Relaxed surfaces of RuNbO4 (P21/c)

Miller indices refer to the conventional cell with roughly a = 4.9 Å, b = 4.7 Å, c = 11.6 Å, beta = 91.5°. A slab's termination, or an adsorbate's site, needn't be the most stable one. Unless it was free, the lattice is the bulk crystal's, which may come from another functional.

A (100) slab (12 Nb, 48 O and 12 Ru atoms), relaxed in r2SCAN:
72
Lattice="4.6304 0 0 0 11.5224 0 0 0 28.8212" pbc="T T F"
O 1.773 2.051 7.248
O 0.542 7.812 7.248
O 1.15 4.941 7.426
O 1.165 10.703 7.426
Nb 2.069 3.631 8.267
Nb 0.246 9.392 8.267
Ru 2.29 0.581 8.389
Ru 0.025 6.343 8.389
O 3.498 4.836 8.898
O 3.448 10.597 8.898
O 3.472 2.09 9.143
O 3.473 7.851 9.143
O 1.085 3.465 9.842
O 1.23 9.226 9.842
O 1.096 0.671 9.895
O 1.219 6.432 9.895
Ru 4.607 4.999 10.589
Ru 2.339 10.76 10.589
Nb 4.468 1.997 10.749
Nb 2.477 7.758 10.749
O 3.508 3.557 11.542
O 3.437 9.318 11.542
O 3.382 0.706 11.602
O 3.564 6.467 11.602
O 1.217 2.208 12.329
O 1.06 5.065 12.299
O 1.098 7.969 12.329
O 1.255 10.826 12.299
Nb 2.201 3.764 13.147
Nb 0.114 9.525 13.147
Ru 2.291 0.773 13.308
Ru 0.024 6.534 13.308
O 3.395 5.117 13.937
O 3.55 10.878 13.937
O 3.394 2.339 14.09
O 3.552 8.1 14.09
O 1.078 3.703 14.731
O 1.237 9.464 14.731
O 1.08 0.926 14.884
O 1.235 6.687 14.884
Ru 4.606 5.269 15.513
Ru 2.339 11.03 15.513
Nb 4.516 2.278 15.674
Nb 2.429 8.04 15.674
O 3.375 0.977 16.522
O 3.533 3.834 16.492
O 3.571 6.739 16.522
O 3.413 9.595 16.492
O 1.067 5.336 17.219
O 1.248 11.097 17.219
O 1.193 2.485 17.279
O 1.122 8.246 17.279
Nb 2.153 4.045 18.072
Nb 0.162 9.806 18.072
Ru 2.291 1.043 18.232
Ru 0.024 6.805 18.232
O 3.411 5.371 18.926
O 3.534 11.132 18.926
O 3.4 2.577 18.98
O 3.545 8.338 18.98
O 1.157 3.952 19.678
O 1.158 9.713 19.678
O 1.182 1.207 19.924
O 1.133 6.968 19.924
Ru 4.605 5.461 20.432
Ru 2.34 11.222 20.432
Nb 4.384 2.411 20.554
Nb 2.562 8.173 20.554
O 3.465 1.101 21.395
O 3.481 6.862 21.395
O 4.088 3.991 21.573
O 2.858 9.752 21.573

A (11-1) slab (16 Nb, 64 O and 16 Ru atoms), relaxed in r2SCAN:
96
Lattice="6.7608 0 0 3.1108 11.8695 0 0 0 27.6779" pbc="T T F"
O 2.27 8.369 7.513
O 5.308 5.19 7.565
O 0.62 1.061 7.68
O 2.521 5.467 8.035
O 6.913 9.871 8.108
Ru 8.881 10.102 8.348
O 5.342 2.626 8.449
Ru 3.974 4.141 8.432
O 4.119 10.087 8.507
O 2.567 2.707 8.608
Nb 7.299 2.505 8.839
Nb 2.196 7.044 8.838
O 6.845 7.244 8.761
Nb 5.613 8.876 8.919
O 4.241 7.362 9.069
O 5.286 0.008 9.182
Nb 3.98 1.39 9.349
Ru 5.569 5.786 9.342
Ru 3.676 11.854 9.434
O 7.048 4.421 9.685
O 2.53 0.166 9.783
O 8.8 9.06 10.021
O 4.253 4.573 10.286
O 7.163 1.687 10.537
O 2.073 6.36 10.732
O 5.878 9.231 10.746
O 4.297 1.953 11.06
O 6.014 6.443 11.284
O 3.766 10.843 11.268
Ru 7.543 5.026 11.524
Ru 5.724 11.05 11.637
O 2.185 3.528 11.789
Nb 9.119 9.613 11.818
O 7.732 11 11.849
O 3.782 8.172 12.148
O 6.14 3.67 12.198
Nb 4.113 3.799 12.158
Nb 5.773 7.91 12.435
O 7.701 8.292 12.52
O 2.166 0.884 12.569
Nb 0.776 2.237 12.591
Ru 2.364 6.799 12.653
Ru 4.176 0.849 12.776
O 6.142 0.998 13.122
O 3.873 5.433 13.061
O 5.614 9.854 13.311
O 7.813 5.518 13.494
O 4.032 2.662 13.752
O 2.668 10.039 13.926
O 5.648 7.183 14.184
O 1.087 2.846 14.367
O 2.828 7.267 14.617
O 7.319 11.703 14.555
Ru 9.285 11.852 14.902
Ru 4.336 5.902 15.025
Nb 5.925 10.464 15.087
O 4.535 11.816 15.109
O 5.76 4.409 15.158
Nb 7.688 4.791 15.242
O 2.919 4.529 15.53
Nb 2.587 8.901 15.52
O 7.321 9.031 15.48
O 5.729 1.701 15.829
Nb 4.342 3.088 15.86
O 4.515 9.173 15.889
Ru 0.976 1.651 16.041
Ru 5.918 7.674 16.154
O 2.934 1.858 16.41
O 7.447 6.257 16.394
O 9.164 10.748 16.618
O 7.583 3.47 16.932
O 4.628 6.341 16.946
O 6.298 11.014 17.141
O 2.448 8.127 17.391
O 4.661 3.64 17.657
O 1.06 0.665 17.895
O 6.413 8.28 17.993
Ru 3.024 0.846 18.244
Ru 7.892 6.914 18.336
Nb 9.482 11.311 18.329
O 5.065 0.823 18.496
O 2.459 5.339 18.609
Nb 1.087 3.824 18.759
Nb 4.504 5.656 18.84
Nb 6.162 10.196 18.839
O 6.616 5.457 18.917
O 4.134 9.994 19.07
O 2.582 2.614 19.171
Ru 2.726 8.56 19.245
O 8.119 10.075 19.229
Ru 4.58 2.598 19.33
O 6.548 2.83 19.57
O 4.179 7.234 19.643
O 6.08 11.64 19.998
O 8.154 7.51 20.113
O 4.431 4.332 20.165

A (110) slab (16 Nb, 64 O and 16 Ru atoms), relaxed in r2SCAN:
96
Lattice="6.7608 0 0 -0.4788 11.5125 0 0 0 29.4042" pbc="T T F"
O 0.631 2.324 7.29
O 5.271 0.878 8.418
O 5.301 6.337 8.367
O 5.312 3.598 8.547
Ru 0.514 0.918 8.7
O 2.587 3.663 8.652
Nb 0.543 3.383 8.809
Ru 3.971 5.097 8.894
O 2.541 6.491 8.933
O 2.519 0.828 8.983
Nb 4.001 2.03 8.966
O 2.248 9.416 9.204
O 0.063 10.803 10.018
Nb 2.176 7.79 10.126
O 0.092 7.982 10.083
O 0.288 5.002 10.216
Ru 5.575 6.393 10.242
O 0.411 2.131 10.274
O 4.267 8.041 10.408
Ru 2.115 10.86 10.496
Nb 5.608 9.456 10.711
O 4.1 10.704 10.738
O 4.281 2.18 10.806
O 4.253 4.964 10.783
O 2.082 6.55 11.733
O 2.03 9.298 11.828
O 2.139 0.735 11.905
O 2.174 3.533 11.96
Ru 4.142 0.625 12.121
Ru 0.79 5.053 12.121
Nb 0.758 2.021 12.312
Nb 4.109 3.629 12.343
O 6.013 6.479 12.273
O 6.149 3.558 12.38
O 6.118 0.69 12.508
O 5.89 9.282 12.544
O 4.023 2.104 13.552
O 3.787 7.856 13.592
O 3.748 10.671 13.568
O 3.865 4.955 13.685
Ru 2.367 6.394 13.7
Nb 2.348 9.318 13.682
Nb 5.773 7.526 13.824
O 0.936 7.853 14.015
Ru 5.707 10.744 13.955
O 1.055 4.95 14.143
O 0.954 10.636 14.099
O 1.091 2.148 14.201
O 5.609 9.1 15.203
O 5.746 0.613 15.305
O 5.645 6.299 15.262
Ru 0.993 0.504 15.449
O 5.764 3.396 15.389
Nb 0.928 3.723 15.58
Nb 4.352 1.93 15.723
Ru 4.333 4.854 15.704
O 2.835 6.293 15.719
O 2.952 0.578 15.836
O 2.914 3.393 15.812
O 2.677 9.145 15.852
O 0.81 1.967 16.86
O 0.583 10.558 16.897
O 0.551 7.69 17.024
O 0.687 4.769 17.131
Nb 2.592 7.62 17.061
Nb 5.943 9.228 17.092
Ru 5.911 6.196 17.284
Ru 2.559 10.624 17.283
O 4.527 7.716 17.444
O 4.561 10.514 17.5
O 4.67 1.95 17.576
O 4.618 4.699 17.671
O 2.447 6.285 18.622
O 2.419 9.068 18.599
O 2.601 0.544 18.666
Nb 1.092 1.792 18.693
Ru 4.585 0.389 18.908
O 2.434 3.208 18.996
O 6.29 9.118 19.13
Ru 1.125 4.856 19.162
O 6.413 6.247 19.188
O 6.608 3.266 19.321
Nb 4.525 3.459 19.278
O 6.637 0.446 19.386
O 4.453 1.833 20.2
Nb 2.7 9.218 20.438
O 4.182 10.42 20.421
O 4.16 4.757 20.471
Ru 2.729 6.152 20.51
Nb 6.157 7.866 20.595
Ru 6.186 10.331 20.704
O 4.113 7.585 20.753
O 1.388 7.65 20.858
O 1.4 4.912 21.037
O 1.429 10.371 20.987
O 6.069 8.924 22.114

A (111) slab (16 Nb, 64 O and 16 Ru atoms), relaxed in r2SCAN:
96
Lattice="6.7608 0 0 2.6924 12.1226 0 0 0 27.4382" pbc="T T F"
O 3.804 4.414 7.479
O 6.71 7.451 7.623
O 8.663 11.799 7.719
O 1.727 2.823 8.084
Ru 3.691 2.622 8.21
O 3.972 7.18 8.174
O 5.708 2.506 8.444
Ru 5.349 8.575 8.407
O 3.931 10.041 8.448
O 6.661 10.17 8.398
O 1.565 5.467 8.803
Nb 8.633 10.243 8.804
Nb 7.126 3.75 8.855
Nb 3.659 5.584 8.908
O 3.759 0.722 9.029
O 5.758 5.318 9.152
Nb 5.258 11.38 9.262
Ru 5.814 0.65 9.442
Ru 7.026 6.894 9.376
O 8.43 8.369 9.465
O 1.049 0.438 9.634
O 3.582 3.478 9.971
O 5.578 8.065 10.223
O 8.445 10.987 10.495
O 7.436 3.358 10.661
O 3.41 6.215 10.9
O 5.495 10.769 10.994
O 5.343 1.644 11.157
O 7.384 6.091 11.329
Ru 1.97 7.607 11.321
Ru 0.586 1.436 11.372
Nb 3.907 2.839 11.732
O 3.367 9.074 11.667
O 2.553 1.374 11.778
Nb 5.34 8.889 12.047
O 7.347 9.01 12.036
O 5.342 4.263 12.117
Nb 7.275 4.538 12.403
O 3.323 11.782 12.397
O 2.501 4.162 12.504
Nb 8.746 10.358 12.539
Ru 3.913 5.646 12.716
O 5.221 7.186 12.83
Ru 5.3 11.708 12.78
O 7.304 11.562 12.975
O 7.174 2.467 13.134
O 2.388 6.973 13.232
O 4.244 2.277 13.709
O 5.209 9.846 13.73
O 7.065 5.15 14.206
O 2.279 9.655 14.304
O 2.149 0.56 14.464
O 4.232 4.936 14.608
Ru 4.153 0.415 14.658
Ru 5.54 6.477 14.722
Nb 0.707 1.765 14.899
O 6.953 7.96 14.934
O 6.13 0.34 15.041
Nb 2.178 7.584 15.035
O 4.111 7.86 15.321
O 2.106 3.112 15.402
Nb 4.114 3.234 15.391
Nb 5.546 9.283 15.706
O 6.901 10.749 15.66
O 6.086 3.048 15.772
Ru 7.483 4.516 16.117
O 2.069 6.032 16.109
Ru 8.867 10.687 16.066
O 4.11 10.478 16.281
O 3.959 1.354 16.445
O 6.043 5.908 16.538
O 2.017 8.764 16.777
O 1.008 1.136 16.944
O 3.875 4.057 17.215
O 5.871 8.644 17.467
O 8.405 11.684 17.804
O 1.023 3.754 17.973
Ru 3.639 11.472 17.996
Ru 2.427 5.228 18.063
Nb 4.195 0.743 18.176
O 3.695 6.804 18.286
O 5.694 11.401 18.409
Nb 5.795 6.539 18.53
Nb 0.821 1.879 18.634
O 7.888 6.656 18.635
Nb 2.327 8.373 18.583
O 2.792 1.953 19.041
O 5.522 2.081 18.99
Ru 4.104 3.547 19.031
O 3.746 9.616 18.994
Ru 5.763 9.501 19.228
O 5.481 4.943 19.264
O 7.726 9.3 19.354
O 0.79 0.323 19.719
O 2.743 4.671 19.815
O 5.649 7.709 19.959
